Relaxed structures from a DFT study of P on S's site in free-standing monolayer PdS2 (pentagonal)

They can include metastable forms and reference structures, such as a clean host or a free molecule. Learned potentials proposed many of the starting structures, and made any amorphous part.

A slab (PPd24S47, charge +2, net moment 1 μB), relaxed in r2SCAN+rVV10:
72
Lattice="16.2222 11.0517 0 -16.2222 11.0517 0 0 0 17" pbc="T T F"
S 13.431 9.478 7.747
S -1.214 1.303 7.806
S -2.756 4.033 7.802
S 2.728 4.012 7.779
S -1.155 6.786 7.839
S -13.503 9.506 7.756
S -11.846 12.294 7.794
S 9.659 12.293 7.835
S -1.151 17.73 7.835
S 4.294 17.792 7.843
S 9.677 6.745 7.892
S -6.538 6.761 7.911
S 4.287 6.767 7.878
S -8.119 9.523 7.918
S -2.735 9.53 7.931
S 2.681 9.518 7.881
S 8.07 9.517 7.871
S -6.519 12.279 7.949
S -1.138 12.269 7.934
S 4.273 12.281 7.892
S -8.123 15.04 7.914
S -2.737 15.014 7.929
S 2.68 15.03 7.878
S 8.082 15.054 7.898
Pd -0.571 3.428 8.365
Pd -14.053 11.689 8.381
Pd 12.903 11.654 8.394
Pd -0.606 19.942 8.36
Pd 4.854 3.392 8.5
Pd -8.691 6.149 8.544
Pd 2.128 6.146 8.463
Pd 7.532 6.145 8.54
Pd -3.293 6.159 8.523
Pd -11.381 8.903 8.484
Pd -0.578 8.913 8.54
Pd 4.829 8.913 8.537
Pd 10.227 8.909 8.491
Pd 2.127 11.667 8.538
Pd 7.525 11.673 8.518
Pd 4.829 14.434 8.534
Pd 10.233 14.441 8.505
Pd -3.292 17.18 8.529
Pd 2.132 17.194 8.475
P 0.08 22.036 8.493
Pd -5.98 8.906 8.575
Pd -8.671 11.671 8.564
Pd -3.281 11.67 8.609
Pd -5.98 14.434 8.581
Pd -0.574 14.42 8.556
S 1.582 2.794 9.031
S 1.564 19.363 9.044
S -3.824 2.768 9.093
S -0.03 5.542 9.091
S -10.835 11.06 9.146
S 10.78 11.068 9.108
S -3.84 19.352 9.116
S -5.434 5.531 9.189
S 5.379 5.541 9.174
S -9.251 8.299 9.179
S -3.83 8.297 9.22
S 1.574 8.285 9.16
S 6.981 8.301 9.175
S -5.428 11.053 9.242
S -0.012 11.054 9.212
S 5.381 11.065 9.18
S -9.235 13.828 9.199
S 1.579 13.822 9.188
S 6.976 13.822 9.174
S -5.437 16.596 9.199
S -0.01 16.58 9.157
S 5.374 16.592 9.172
S -3.834 13.826 9.253

A slab (PPd24S47, charge +1), relaxed in r2SCAN+rVV10:
72
Lattice="16.2222 11.0517 0 -16.2222 11.0517 0 0 0 17" pbc="T T F"
S -1.211 1.3 7.814
S -2.754 4.031 7.799
S 2.73 4.014 7.775
S -1.156 6.788 7.83
S -13.502 9.508 7.765
S 13.433 9.476 7.756
S -11.847 12.289 7.79
S 9.656 12.296 7.821
S -1.151 17.731 7.841
S 4.298 17.788 7.84
S 9.677 6.746 7.877
S -6.541 6.763 7.885
S 4.289 6.764 7.858
S -8.12 9.524 7.892
S -2.735 9.529 7.911
S 2.685 9.522 7.863
S 8.069 9.513 7.852
S -6.519 12.278 7.92
S -1.138 12.27 7.919
S 4.277 12.278 7.871
S -8.122 15.04 7.887
S -2.74 15.012 7.92
S 2.683 15.031 7.869
S 8.079 15.051 7.877
Pd -0.57 3.428 8.367
Pd -14.051 11.689 8.394
Pd 12.902 11.653 8.393
Pd -0.605 19.94 8.371
Pd 4.856 3.39 8.488
Pd -8.69 6.148 8.532
Pd 2.13 6.148 8.456
Pd 7.533 6.145 8.525
Pd -3.296 6.159 8.508
Pd -11.377 8.9 8.478
Pd -0.578 8.913 8.528
Pd 4.832 8.912 8.52
Pd 10.224 8.909 8.486
Pd -8.67 11.672 8.549
Pd 2.13 11.668 8.529
Pd 7.525 11.671 8.505
Pd -0.574 14.419 8.548
Pd 4.831 14.432 8.522
Pd 10.231 14.443 8.496
Pd -3.294 17.177 8.525
Pd 2.135 17.192 8.477
P 0.082 22.035 8.514
Pd -5.981 8.907 8.558
Pd -3.284 11.669 8.587
Pd -5.982 14.433 8.566
S 1.585 2.798 9.032
S 1.566 19.36 9.05
S -3.829 2.766 9.087
S -0.03 5.545 9.083
S 1.578 8.289 9.148
S -10.828 11.057 9.142
S 10.774 11.071 9.102
S -3.847 19.347 9.117
S -5.44 5.537 9.177
S 5.382 5.539 9.163
S -9.245 8.301 9.173
S -3.833 8.296 9.205
S 6.981 8.301 9.169
S -5.432 11.056 9.232
S -0.012 11.053 9.2
S 5.382 11.063 9.174
S -9.231 13.832 9.189
S -3.84 13.82 9.244
S 1.581 13.82 9.182
S 6.978 13.821 9.173
S -5.44 16.595 9.196
S -0.007 16.574 9.155
S 5.38 16.586 9.172

A slab (PPd24S47, net moment 1 μB), relaxed in r2SCAN+rVV10:
72
Lattice="16.2222 11.0517 0 -16.2222 11.0517 0 0 0 17" pbc="T T F"
S -1.174 1.266 7.778
S -2.747 4.017 7.838
S 2.705 4.002 7.846
S 13.482 9.512 7.829
S -11.877 12.294 7.837
S -6.544 6.761 7.899
S -1.143 6.771 7.867
S 4.284 6.76 7.891
S 9.679 6.752 7.89
S -13.53 9.521 7.863
S -8.128 9.521 7.903
S -2.731 9.521 7.909
S 2.682 9.519 7.892
S 8.08 9.52 7.887
S -6.526 12.282 7.909
S -1.134 12.27 7.912
S 4.274 12.282 7.898
S 9.67 12.287 7.874
S -8.127 15.045 7.901
S -2.731 15.022 7.912
S 2.679 15.04 7.897
S 8.081 15.049 7.895
S -1.145 17.749 7.852
S 4.272 17.809 7.89
Pd -0.583 3.406 8.439
Pd 4.849 3.39 8.526
Pd -8.693 6.149 8.546
Pd 2.129 6.145 8.509
Pd 7.534 6.148 8.545
Pd -3.289 6.153 8.529
Pd -11.388 8.912 8.531
Pd -0.578 8.908 8.542
Pd 4.83 8.911 8.544
Pd 10.233 8.909 8.518
Pd -14.074 11.684 8.482
Pd 2.127 11.668 8.548
Pd 7.529 11.674 8.538
Pd 12.923 11.669 8.468
Pd 4.828 14.435 8.544
Pd 10.233 14.438 8.526
Pd -3.289 17.18 8.525
Pd 2.121 17.195 8.527
Pd -0.598 19.947 8.485
Pd -5.984 8.909 8.557
Pd -8.673 11.672 8.554
Pd -3.282 11.666 8.569
Pd -5.982 14.435 8.56
Pd -0.575 14.418 8.555
P 0.021 22.079 8.886
S -3.83 2.773 9.136
S 1.558 2.778 9.105
S -0.026 5.532 9.137
S -3.835 19.347 9.139
S 1.557 19.355 9.144
S -5.433 5.534 9.186
S 5.385 5.54 9.195
S -9.245 8.301 9.194
S -3.835 8.297 9.206
S 1.572 8.29 9.179
S 6.979 8.301 9.191
S -10.827 11.069 9.17
S -5.43 11.059 9.214
S -0.019 11.053 9.204
S 5.383 11.063 9.195
S 10.793 11.063 9.157
S -9.234 13.829 9.2
S -3.838 13.818 9.222
S 1.575 13.819 9.199
S 6.977 13.825 9.192
S -5.436 16.592 9.199
S -0.028 16.574 9.176
S 5.379 16.59 9.19

A slab (PPd24S47, charge +1), relaxed in HSE06:
72
Lattice="16.2796 11.0471 0 -16.2796 11.0471 0 0 0 17" pbc="T T F"
S 2.746 4.017 7.819
S -13.552 9.507 7.771
S 13.48 9.47 7.791
S -11.905 12.287 7.831
S 9.683 12.289 7.846
S 4.301 17.779 7.847
S -2.748 4.02 7.852
S 9.705 6.741 7.904
S -6.572 6.76 7.893
S -1.164 6.779 7.869
S 4.296 6.76 7.892
S -8.143 9.52 7.899
S -2.733 9.521 7.931
S 2.7 9.518 7.893
S 8.104 9.506 7.879
S -6.551 12.274 7.932
S -1.148 12.265 7.94
S 4.282 12.273 7.895
S -8.144 15.036 7.912
S -2.743 15.005 7.943
S 2.694 15.025 7.892
S 8.115 15.042 7.888
S -1.165 17.721 7.87
S -1.228 1.299 7.952
Pd -0.565 3.432 8.42
Pd 12.937 11.643 8.428
Pd -14.104 11.687 8.388
Pd -0.611 19.927 8.372
Pd 4.878 3.392 8.502
Pd -8.722 6.146 8.518
Pd 7.559 6.143 8.537
Pd -3.308 6.155 8.523
Pd 2.14 6.15 8.485
Pd -11.42 8.897 8.467
Pd -6.004 8.904 8.549
Pd -0.578 8.91 8.54
Pd 4.848 8.91 8.532
Pd 10.256 8.902 8.502
Pd -8.701 11.667 8.545
Pd 2.136 11.664 8.538
Pd 7.549 11.666 8.508
Pd 4.846 14.427 8.521
Pd 10.264 14.437 8.502
Pd -3.308 17.166 8.537
Pd 2.141 17.186 8.478
P 0.098 22.011 8.471
Pd -3.295 11.662 8.586
Pd -6.004 14.426 8.569
Pd -0.578 14.413 8.558
S 1.595 2.796 9.044
S 1.56 19.358 9.029
S -3.86 2.766 9.103
S -0.02 5.552 9.101
S -9.288 8.299 9.141
S -10.854 11.047 9.129
S 10.808 11.066 9.1
S 5.406 16.583 9.144
S -3.872 19.334 9.12
S -5.458 5.539 9.158
S 5.41 5.539 9.164
S -3.857 8.294 9.188
S 1.579 8.294 9.151
S 6.996 8.299 9.164
S -5.446 11.052 9.207
S -0.008 11.052 9.192
S 5.408 11.062 9.163
S -9.268 13.826 9.178
S -3.862 13.811 9.229
S 1.578 13.817 9.174
S 6.994 13.818 9.151
S -5.454 16.585 9.189
S 0 16.568 9.15

A slab (PPd24S47, net moment 1 μB), relaxed in HSE06:
72
Lattice="16.2796 11.0471 0 -16.2796 11.0471 0 0 0 17" pbc="T T F"
S -1.19 1.269 7.791
S 13.532 9.508 7.832
S -11.925 12.292 7.847
S -2.748 4.014 7.852
S 2.721 4.002 7.862
S 9.706 6.746 7.91
S -6.574 6.758 7.912
S -1.154 6.767 7.89
S 4.292 6.757 7.914
S -13.572 9.517 7.853
S -8.148 9.517 7.916
S -2.733 9.516 7.934
S 2.698 9.514 7.915
S 8.114 9.514 7.905
S -6.555 12.276 7.93
S -1.146 12.262 7.935
S 4.281 12.275 7.916
S 9.696 12.28 7.884
S -8.148 15.039 7.923
S -2.734 15.013 7.931
S 2.694 15.03 7.909
S 8.116 15.042 7.904
S -1.16 17.735 7.859
S 4.28 17.8 7.891
Pd -0.585 3.404 8.437
Pd 4.867 3.39 8.524
Pd -8.725 6.147 8.536
Pd -3.301 6.15 8.529
Pd 2.137 6.143 8.514
Pd 7.56 6.145 8.549
Pd -11.43 8.909 8.513
Pd -0.58 8.904 8.549
Pd 4.847 8.907 8.548
Pd 10.269 8.904 8.514
Pd -14.12 11.682 8.455
Pd -8.704 11.666 8.55
Pd 7.555 11.669 8.535
Pd 12.968 11.664 8.458
Pd 4.844 14.43 8.538
Pd 10.268 14.431 8.517
Pd -3.302 17.171 8.523
Pd 2.127 17.189 8.513
Pd -0.602 19.932 8.458
Pd -6.005 8.905 8.558
Pd -3.294 11.661 8.576
Pd 2.134 11.663 8.552
Pd -6.003 14.428 8.565
Pd -0.577 14.412 8.555
P 0.033 22.062 8.834
S -3.854 2.772 9.112
S 1.557 2.774 9.08
S -0.019 5.529 9.123
S -10.858 11.063 9.142
S 10.837 11.059 9.131
S -3.855 19.341 9.114
S 1.555 19.351 9.101
S -5.447 5.532 9.163
S 5.411 5.539 9.182
S -9.288 8.299 9.165
S -3.857 8.293 9.191
S 1.571 8.288 9.168
S 6.997 8.299 9.176
S -0.012 11.049 9.193
S -5.443 11.054 9.201
S 5.41 11.06 9.178
S -9.275 13.822 9.181
S -3.858 13.813 9.209
S 1.574 13.816 9.181
S 6.994 13.822 9.168
S -5.448 16.586 9.184
S -0.021 16.568 9.151
S 5.403 16.586 9.16

A slab (PPd24S47, charge -1), relaxed in r2SCAN+rVV10:
72
Lattice="16.2222 11.0517 0 -16.2222 11.0517 0 0 0 17" pbc="T T F"
S -1.123 1.222 7.844
S -2.74 4.004 7.842
S 13.534 9.556 7.84
S -11.902 12.305 7.795
S -1.148 17.77 7.818
S 2.676 3.987 7.863
S -6.543 6.762 7.871
S -1.13 6.758 7.872
S 4.278 6.753 7.879
S 9.683 6.753 7.861
S -13.552 9.517 7.852
S -8.129 9.52 7.869
S -2.728 9.516 7.883
S 2.678 9.514 7.873
S 8.088 9.524 7.867
S -6.527 12.287 7.867
S -1.134 12.268 7.872
S 4.27 12.281 7.867
S 9.679 12.28 7.867
S -8.128 15.049 7.873
S -2.726 15.033 7.873
S 2.676 15.04 7.853
S 8.083 15.049 7.857
S 4.254 17.824 7.863
Pd -0.591 3.39 8.487
Pd 4.839 3.388 8.502
Pd -8.695 6.15 8.506
Pd -3.282 6.148 8.514
Pd 2.128 6.14 8.519
Pd 7.535 6.149 8.519
Pd -11.396 8.924 8.498
Pd -5.984 8.911 8.525
Pd -0.578 8.905 8.526
Pd 4.828 8.908 8.518
Pd 10.242 8.909 8.493
Pd -14.104 11.661 8.478
Pd -8.676 11.672 8.508
Pd -3.281 11.665 8.529
Pd 2.125 11.667 8.518
Pd 7.53 11.675 8.514
Pd 12.937 11.683 8.5
Pd -5.981 14.438 8.525
Pd -0.574 14.419 8.516
Pd 4.825 14.436 8.503
Pd 10.233 14.434 8.506
Pd -3.286 17.187 8.488
Pd 2.11 17.195 8.497
Pd -0.57 19.969 8.506
S 1.538 2.742 9.126
S -3.836 2.783 9.146
S -10.836 11.083 9.115
S -0.042 16.577 9.134
S 5.374 16.593 9.143
S 1.569 19.349 9.148
S -3.819 19.357 9.105
S -5.429 5.531 9.155
S -0.021 5.527 9.159
S 5.387 5.538 9.179
S -9.247 8.302 9.158
S -3.837 8.296 9.179
S 1.569 8.29 9.168
S 6.978 8.3 9.161
S -5.431 11.063 9.172
S -0.021 11.056 9.172
S 5.382 11.062 9.162
S 10.798 11.055 9.153
S -9.243 13.824 9.16
S -3.835 13.82 9.176
S 1.576 13.821 9.158
S 6.974 13.83 9.154
S -5.433 16.594 9.17
P -0.003 22.097 9.205

A slab (PPd24S47, charge -1), relaxed in HSE06:
72
Lattice="16.2796 11.0471 0 -16.2796 11.0471 0 0 0 17" pbc="T T F"
S -11.951 12.301 7.792
S -1.16 17.759 7.836
S -1.136 1.218 7.874
S -2.746 4 7.863
S 2.685 3.981 7.879
S 4.285 6.749 7.89
S 9.71 6.749 7.868
S -6.573 6.756 7.878
S -1.142 6.753 7.888
S -13.594 9.506 7.863
S -8.149 9.512 7.865
S -2.73 9.511 7.895
S 2.694 9.508 7.888
S 8.123 9.519 7.879
S 13.592 9.559 7.867
S -6.554 12.281 7.866
S -1.144 12.262 7.886
S 4.278 12.275 7.883
S 9.705 12.273 7.883
S -8.148 15.043 7.873
S -2.724 15.028 7.886
S 2.693 15.032 7.871
S 8.117 15.04 7.868
S 4.259 17.814 7.876
Pd -0.597 3.385 8.489
Pd 4.854 3.385 8.487
Pd -8.726 6.147 8.495
Pd -3.295 6.145 8.511
Pd 2.134 6.135 8.514
Pd 7.561 6.146 8.507
Pd -11.437 8.921 8.486
Pd -6.006 8.907 8.51
Pd -0.581 8.901 8.522
Pd 4.844 8.903 8.513
Pd 10.279 8.906 8.485
Pd -14.154 11.653 8.466
Pd -8.706 11.666 8.483
Pd -3.292 11.661 8.52
Pd 2.132 11.662 8.516
Pd 7.556 11.67 8.51
Pd 12.984 11.681 8.508
Pd -6.002 14.432 8.509
Pd -0.575 14.413 8.514
Pd 4.842 14.43 8.5
Pd 10.267 14.428 8.503
Pd -3.297 17.181 8.485
Pd 2.117 17.187 8.5
Pd -0.567 19.959 8.51
S 1.531 2.736 9.107
S -3.863 2.786 9.133
S -5.444 5.531 9.131
S -0.013 5.526 9.139
S 5.414 5.535 9.15
S -9.285 8.3 9.123
S 1.567 8.287 9.146
S 6.996 8.296 9.136
S -10.864 11.081 9.077
S -5.444 11.06 9.138
S 5.408 11.057 9.141
S 10.839 11.05 9.134
S -9.282 13.816 9.119
S -3.857 13.816 9.147
S 1.575 13.815 9.14
S 6.992 13.825 9.132
S -5.447 16.587 9.141
S -0.036 16.569 9.119
S 5.401 16.588 9.119
S 1.574 19.342 9.133
S -3.84 19.353 9.084
S -3.86 8.296 9.154
S -0.015 11.051 9.151
P 0.012 22.084 9.208

A slab (PPd24S47, charge -2, net moment 1 μB), relaxed in r2SCAN+rVV10:
72
Lattice="16.2222 11.0517 0 -16.2222 11.0517 0 0 0 17" pbc="T T F"
S 13.23 9.385 7.046
S -1.198 17.762 7.297
S 9.656 12.271 7.447
S -2.772 14.948 7.447
S 9.587 6.671 7.51
S 7.998 9.509 7.556
S 15.311 11.372 7.622
S -1.124 12.224 7.715
S 4.239 12.305 7.719
S 2.648 15.144 7.664
S 8.154 15.086 7.67
Pd -0.819 20.005 7.708
S -6.551 12.21 7.838
S 4.201 17.974 7.795
S -6.481 6.714 7.896
S -2.687 9.425 7.883
S -8.118 9.51 7.949
S -8.191 14.997 7.873
S 2.657 9.53 7.989
S -13.632 9.803 8.022
Pd 12.965 11.434 8.031
Pd -3.33 17.128 7.995
Pd 10.165 8.848 8.05
S -2.396 3.842 8.194
S -1.005 6.701 8.238
S 4.269 6.754 8.159
Pd 7.528 11.693 8.207
Pd -0.618 14.436 8.187
Pd 2.02 17.314 8.238
S -11.913 12.376 8.251
Pd -5.99 14.395 8.327
Pd 10.311 14.353 8.252
Pd 4.812 14.495 8.273
Pd -8.683 6.15 8.415
Pd -3.261 11.614 8.399
Pd 2.113 11.733 8.45
S 2.702 4.061 8.482
Pd 7.538 6.147 8.458
S -3.882 19.281 8.544
Pd -5.952 8.859 8.555
Pd -11.461 9.005 8.628
Pd 4.848 8.955 8.553
Pd -8.657 11.651 8.648
Pd -3.177 6.025 8.679
Pd -0.558 8.926 8.675
S 10.775 10.987 8.651
S -0.147 16.652 8.724
S -5.433 16.578 8.796
S 1.231 19.475 8.762
Pd 4.914 3.452 8.891
S -3.811 13.813 8.878
S 6.983 13.84 8.861
S 1.519 13.923 8.935
Pd 2.172 6.233 8.988
S 7.042 8.349 9.009
S 5.406 11.147 9.012
Pd -14.13 11.9 8.978
S 12.432 13.551 8.956
S 5.335 16.635 8.954
S -5.368 5.383 9.099
S -9.286 8.264 9.143
S -5.388 11.037 9.133
S -0.035 11.147 9.141
S -3.806 8.21 9.185
Pd -0.37 3.334 9.323
S -9.133 13.826 9.324
S 5.49 5.628 9.436
S 1.589 8.433 9.419
S -10.782 11.084 9.418
P -0.212 0.978 9.502
S 0.033 5.655 9.716
S 1.782 2.88 9.954

A slab (PPd24S47, charge -2, net moment 1 μB), relaxed in r2SCAN+rVV10:
72
Lattice="16.2222 11.0517 0 -16.2222 11.0517 0 0 0 17" pbc="T T F"
S 13.285 9.416 7.071
S 9.632 6.699 7.333
S -1.191 17.769 7.267
S 8.036 9.534 7.368
S 9.678 12.284 7.41
S -2.754 14.967 7.37
S -1.136 12.235 7.518
S 4.257 12.333 7.476
S 2.664 15.133 7.525
S 4.293 6.775 7.561
S 2.659 9.552 7.564
S -6.55 12.217 7.624
S -8.175 14.993 7.582
S 8.145 15.085 7.596
S -2.708 9.434 7.699
S 15.33 11.364 7.686
S 4.195 17.951 7.67
Pd -0.79 20.004 7.728
S 2.73 4.066 7.769
S -6.492 6.709 7.803
S -8.129 9.495 7.771
S -1.034 6.682 7.942
S -13.629 9.747 7.852
S -11.999 12.356 7.919
Pd -3.331 17.137 7.933
Pd 10.176 8.861 7.96
S -2.422 3.841 8.081
Pd 7.529 6.143 8.126
Pd 4.828 8.944 8.144
Pd 12.967 11.453 8.054
Pd 7.525 11.691 8.066
Pd -5.996 14.399 8.141
Pd -0.605 14.429 8.068
Pd 4.81 14.484 8.138
Pd 2.026 17.286 8.148
Pd -3.271 11.625 8.227
Pd 2.128 11.722 8.165
Pd 10.301 14.357 8.215
Pd -8.692 6.149 8.323
Pd 4.86 3.453 8.417
Pd 2.214 6.209 8.376
Pd -5.963 8.864 8.407
Pd -0.547 8.906 8.369
Pd -11.464 8.994 8.447
Pd -8.68 11.661 8.382
Pd -3.183 6.039 8.533
S -3.89 19.283 8.51
S 10.767 10.986 8.633
S 6.986 8.32 8.716
S -5.457 16.575 8.657
S -0.131 16.617 8.66
S 1.289 19.445 8.723
S 5.385 11.107 8.755
Pd -14.127 11.825 8.843
S -3.831 13.812 8.754
S 6.963 13.824 8.772
S 1.541 13.879 8.777
S 5.338 16.617 8.846
S 5.418 5.627 8.916
S -5.399 11.049 8.942
S -0.001 11.101 8.868
S 12.422 13.59 8.927
S -5.363 5.403 9.026
S -3.806 8.236 9.026
S -9.291 8.286 9.017
S 1.634 8.376 8.968
S -9.203 13.846 9.003
S -10.813 11.12 9.113
Pd -0.382 3.32 9.153
S 0.163 5.612 9.288
P -0.137 1 9.574
S 1.678 2.72 9.929

A slab (PPd24S47, charge -2, net moment 1 μB), relaxed in r2SCAN+rVV10:
72
Lattice="16.2222 11.0517 0 -16.2222 11.0517 0 0 0 17" pbc="T T F"
S -1.118 1.228 7.827
S -2.736 4.004 7.849
S 13.537 9.555 7.809
S -11.902 12.308 7.816
S -1.14 17.767 7.787
S 2.666 3.996 7.884
S 9.686 6.747 7.863
S -6.537 6.753 7.889
S -1.124 6.758 7.894
S 4.274 6.755 7.914
S -13.56 9.524 7.851
S -8.128 9.523 7.907
S -2.72 9.508 7.901
S 2.663 9.521 7.905
S 8.088 9.528 7.904
S -6.522 12.278 7.881
S -1.126 12.263 7.882
S 4.27 12.282 7.902
S 9.682 12.275 7.873
S -8.128 15.05 7.906
S -2.718 15.023 7.86
S 2.663 15.046 7.865
S 8.084 15.053 7.9
S 4.257 17.826 7.885
Pd -0.59 3.391 8.495
Pd 4.834 3.391 8.525
Pd -3.274 6.145 8.533
Pd -8.698 6.153 8.534
Pd 7.532 6.15 8.541
Pd -11.404 8.929 8.517
Pd -5.979 8.908 8.548
Pd 4.82 8.912 8.55
Pd 10.247 8.907 8.495
Pd -14.112 11.665 8.483
Pd -8.68 11.674 8.533
Pd -3.272 11.661 8.537
Pd 2.117 11.675 8.548
Pd 7.527 11.678 8.54
Pd 12.948 11.68 8.487
Pd -5.975 14.434 8.533
Pd -0.571 14.42 8.519
Pd 4.816 14.442 8.53
Pd 10.238 14.431 8.525
Pd -3.274 17.182 8.464
Pd 2.103 17.202 8.501
Pd -0.569 19.971 8.482
Pd 2.12 6.145 8.551
Pd -0.575 8.905 8.555
S 1.536 2.741 9.146
S -10.846 11.091 9.141
S 10.806 11.055 9.145
S -0.048 16.583 9.123
S -3.798 19.351 9.082
S -3.818 2.773 9.152
S -5.428 5.53 9.168
S -0.025 5.524 9.186
S 5.379 5.545 9.21
S -9.259 8.306 9.175
S -3.822 8.291 9.203
S 1.57 8.293 9.213
S 6.972 8.301 9.176
P 16.21 11.045 9.195
S -5.427 11.066 9.181
S -0.025 11.058 9.199
S 5.373 11.072 9.2
S -9.249 13.826 9.175
S -3.816 13.816 9.176
S 1.575 13.831 9.186
S 6.965 13.833 9.173
S -5.423 16.599 9.159
S 5.363 16.605 9.175
S 1.563 19.355 9.15

A slab (PPd24S47, charge -2, net moment 3 μB), relaxed in r2SCAN+rVV10:
72
Lattice="16.2222 11.0517 0 -16.2222 11.0517 0 0 0 17" pbc="T T F"
S 13.247 9.387 6.959
S -1.175 17.741 7.17
S 9.613 6.686 7.345
S 8.002 9.541 7.4
S 9.654 12.304 7.411
S -2.746 14.946 7.355
S 15.3 11.358 7.541
S -1.122 12.205 7.545
S 4.262 12.327 7.555
S 2.679 15.125 7.566
Pd -0.786 19.993 7.589
S 4.292 6.772 7.701
S 2.663 9.542 7.679
S -6.56 12.208 7.708
S -8.197 14.993 7.675
S 8.125 15.096 7.66
S 4.226 17.947 7.699
S -2.686 9.425 7.775
S 2.743 4.066 7.905
S -6.497 6.716 7.869
Pd 10.166 8.857 7.932
S -8.141 9.504 7.87
S -13.587 9.765 7.876
Pd 12.947 11.455 7.942
Pd -3.322 17.131 7.872
S -1.019 6.67 8.028
S -2.396 3.857 8.147
Pd 7.514 11.699 8.116
S -11.975 12.363 8.07
Pd -0.591 14.419 8.063
Pd 2.045 17.288 8.135
Pd 7.526 6.148 8.207
Pd 2.132 11.721 8.243
Pd -6 14.395 8.183
Pd 10.291 14.372 8.233
Pd 4.815 14.485 8.209
Pd 4.834 8.946 8.257
Pd -3.264 11.619 8.267
Pd -8.699 6.154 8.397
S -3.88 19.283 8.423
Pd 2.217 6.209 8.517
Pd -5.965 8.865 8.484
Pd -0.533 8.899 8.468
Pd -11.451 8.986 8.516
Pd -8.682 11.665 8.497
Pd 4.869 3.457 8.57
Pd -3.185 6.039 8.587
S 10.77 10.997 8.586
S -5.439 16.584 8.642
S -0.13 16.627 8.591
S 1.272 19.444 8.641
S -3.822 13.814 8.747
S 7.006 8.334 8.793
S 5.391 11.113 8.844
S 1.547 13.886 8.828
S -0.006 11.103 8.927
Pd -14.101 11.794 8.949
S 12.419 13.558 8.874
S 6.967 13.826 8.854
S 5.334 16.619 8.913
S 5.435 5.636 9.049
S -5.392 11.055 9.014
S -5.374 5.41 9.081
S -3.807 8.227 9.08
S -9.291 8.281 9.119
S 1.648 8.385 9.105
S -9.184 13.854 9.129
Pd -0.388 3.33 9.235
S -10.8 11.096 9.246
P -0.116 1.047 9.32
S 0.15 5.616 9.407
S 1.709 2.73 10.041

A slab (PPd24S47, charge +1), relaxed in rev-vdW-DF2:
72
Lattice="16.3053 11.1023 0 -16.3053 11.1023 0 0 0 17" pbc="T T F"
S 13.502 9.52 7.748
S -1.218 1.307 7.79
S 2.744 4.037 7.767
S -2.765 4.051 7.791
S -1.166 6.821 7.823
S 4.306 6.799 7.849
S -13.574 9.557 7.756
S 8.113 9.561 7.843
S -11.913 12.349 7.777
S 9.702 12.355 7.812
S -1.161 17.814 7.831
S 4.314 17.873 7.828
S -6.579 6.796 7.875
S 9.722 6.779 7.869
S -8.16 9.57 7.88
S -2.747 9.575 7.902
S 2.7 9.568 7.856
S -6.556 12.337 7.909
S -1.149 12.329 7.91
S 4.294 12.338 7.863
S -8.162 15.112 7.878
S -2.752 15.083 7.911
S 2.698 15.103 7.86
S 8.123 15.122 7.867
Pd -0.573 3.441 8.368
Pd -14.122 11.746 8.4
Pd 12.971 11.706 8.392
Pd -0.613 20.027 8.371
Pd 4.878 3.405 8.487
Pd -8.736 6.177 8.529
Pd -3.313 6.186 8.509
Pd 2.139 6.177 8.457
Pd 7.569 6.173 8.524
Pd -11.439 8.942 8.475
Pd -0.582 8.954 8.529
Pd 4.855 8.954 8.52
Pd 10.275 8.95 8.486
Pd -8.716 11.725 8.545
Pd 2.139 11.722 8.529
Pd 7.563 11.725 8.505
Pd -0.578 14.485 8.548
Pd 4.855 14.499 8.522
Pd 10.283 14.508 8.496
Pd -3.312 17.256 8.526
Pd 2.144 17.272 8.477
P 0.077 22.139 8.537
Pd -6.014 8.948 8.557
Pd -3.302 11.722 8.588
Pd -6.014 14.499 8.566
S 1.591 2.81 9.044
S -3.852 2.775 9.095
S -0.028 5.567 9.094
S -10.882 11.105 9.146
S 10.833 11.119 9.11
S -3.873 19.432 9.127
S 1.568 19.446 9.06
S -5.466 5.559 9.185
S 5.411 5.562 9.17
S -9.298 8.336 9.177
S -3.858 8.331 9.213
S 1.582 8.325 9.159
S 7.012 8.337 9.178
S -5.459 11.103 9.24
S -0.01 11.101 9.209
S 5.412 11.112 9.183
S -9.284 13.891 9.194
S 1.585 13.881 9.191
S 7.01 13.882 9.181
S -0.006 16.647 9.164
S -5.467 16.667 9.206
S 5.409 16.661 9.178
S -3.864 13.88 9.252
